Relaxed crystal structures

TiTaN3 (P63/mmc), relaxed in r2SCAN:
{"group": "P6_3/mmc", "cell": {"a": 5.354, "c": 5.467}, "sites": [["Ti", "2c", "1/3", "2/3", 0.25], ["Ta", "2d", "1/3", "2/3", 0.75], ["N", "6g", 0.5, 0, 0]]}

TiTaN3 (Ibca), relaxed in r2SCAN:
{"group": "Ibca", "cell": {"a": 9.609, "b": 9.604, "c": 9.596}, "sites": [["Ti", "8b", 0.25, 0.25, 0.25], ["Ti", "8c", 0.9587, 0, 0.25], ["Ta", "8d", 0.25, 0.9598, 0], ["Ta", "8e", 0, 0.25, 0.9584], ["N", "16f", 0.3925, 0.1574, 0.3807], ["N", "16f", 0.3813, 0.3935, 0.1567], ["N", "16f", 0.1563, 0.3811, 0.3919]]}

TiTaN3 (C2/m), relaxed in r2SCAN:
{"group": "C2/m", "cell": {"a": 9.749, "b": 4.014, "c": 6.474, "beta": 113.19}, "sites": [["Ta", "4i", 0.5235, 0, 0.7894], ["Ti", "4i", 0.1792, 0, 0.5973], ["N", "4i", 0.3547, 0, 0.8875], ["N", "4i", 0.0264, 0, 0.7236], ["N", "4i", 0.6622, 0, 0.5573]]}

TiTaN3 (Pcca), relaxed in r2SCAN:
{"group": "Pcca", "cell": {"a": 9.602, "b": 9.608, "c": 9.601}, "sites": [["Ti", "8f", 0.2501, 0.2508, 0.2472], ["Ti", "4c", 0, 0.9583, 0.25], ["Ti", "4e", 0.25, 0.5, 0.5402], ["Ta", "4c", 0, 0.4602, 0.25], ["Ta", "8f", 0.9592, 0.2495, 0.0002], ["Ta", "4d", 0.25, 0, 0.9573], ["N", "8f", 0.1559, 0.3936, 0.3813], ["N", "8f", 0.3918, 0.3812, 0.1566], ["N", "8f", 0.3819, 0.1562, 0.3911], ["N", "8f", 0.6583, 0.8924, 0.8809], ["N", "8f", 0.8938, 0.8812, 0.6563], ["N", "8f", 0.88, 0.6572, 0.8933]]}

TiTaN3 (Cmcm), relaxed in r2SCAN:
{"group": "Cmcm", "cell": {"a": 4.049, "b": 9.662, "c": 12.694}, "sites": [["Ta", "4a", 0, 0, 0], ["Ta", "4c", 0, 1.0159, 0.25], ["Ti", "8f", 0, 0.3369, 0.1197], ["N", "4b", 0, 0.5, 0], ["N", "8f", 0, 0.8581, 0.1174], ["N", "8f", 0, 0.142, 0.1307], ["N", "4c", 0, 0.4455, 0.25]]}

TiTaN3 (C2/m), relaxed in r2SCAN:
{"group": "C2/m", "cell": {"a": 10.217, "b": 3.811, "c": 13.714, "beta": 114.5}, "sites": [["Ta", "4i", 0.1612, 0, 0.0489], ["Ta", "4i", 0.9252, 0, 0.21], ["Ti", "4i", 0.3356, 0, 0.3547], ["Ti", "4i", 0.1274, 0, 0.4482], ["N", "4i", 0.0075, 0, 0.0977], ["N", "4i", 0.7295, 0, 0.0633], ["N", "4i", 0.3545, 0, 0.2088], ["N", "4i", 0.1356, 0, 0.3112], ["N", "4i", 0.9089, 0, 0.3662], ["N", "4i", 0.649, 0, 0.4947]]}

TiTaN3 (C2/m), relaxed in r2SCAN:
{"group": "C2/m", "cell": {"a": 10.693, "b": 3.746, "c": 7.154, "beta": 119.08}, "sites": [["Ti", "4i", 0.5059, 0, 0.8045], ["Ta", "4i", 0.18, 0, 0.6182], ["N", "4i", 0.3606, 0, 0.8868], ["N", "4i", 0.0422, 0, 0.7289], ["N", "4i", 0.6628, 0, 0.5141]]}

TiTaN3 (Amm2), relaxed in r2SCAN:
{"group": "Amm2", "cell": {"a": 24.953, "b": 3.813, "c": 10.215}, "sites": [["Ta", "2a", 0, 0, 0.1917], ["Ta", "4c", 0.0794, 0, 0.8632], ["Ta", "4c", 0.1287, 0, 0.1304], ["Ta", "4c", 0.2089, 0, 0.8044], ["Ta", "2b", 0.5, 0, 0.6276], ["Ti", "4c", 0.2814, 0, 0.1345], ["Ti", "4c", 0.3281, 0, 0.8741], ["Ti", "4c", 0.38, 0, 0.5619], ["Ti", "4c", 0.4264, 0, 0.3004], ["N", "2a", 0, 0, 0.7614], ["N", "2b", 0.5, 0, 0.1978], ["N", "4c", 0.0548, 0, 0.0436], ["N", "4c", 0.0731, 0, 0.3028], ["N", "4c", 0.1357, 0, 0.6905], ["N", "4c", 0.153, 0, 0.9498], ["N", "4c", 0.2083, 0, 0.2345], ["N", "4c", 0.2597, 0, 0.9585], ["N", "4c", 0.287, 0, 0.7012], ["N", "4c", 0.3514, 0, 0.3689], ["N", "4c", 0.3567, 0, 0.0659], ["N", "4c", 0.4213, 0, 0.7338], ["N", "4c", 0.448, 0, 0.4765]]}

TiTaN3 (C2/m), relaxed in r2SCAN:
{"group": "C2/m", "cell": {"a": 10.297, "b": 3.904, "c": 6.777, "beta": 94.96}, "sites": [["Ti", "4i", 0.217, 0, 0.3378], ["Ta", "4i", 0.1283, 0, 0.8949], ["N", "4i", 0.0572, 0, 0.1848], ["N", "4i", 0.2218, 0, 0.6351], ["N", "4i", 0.3169, 0, 0.1016]]}
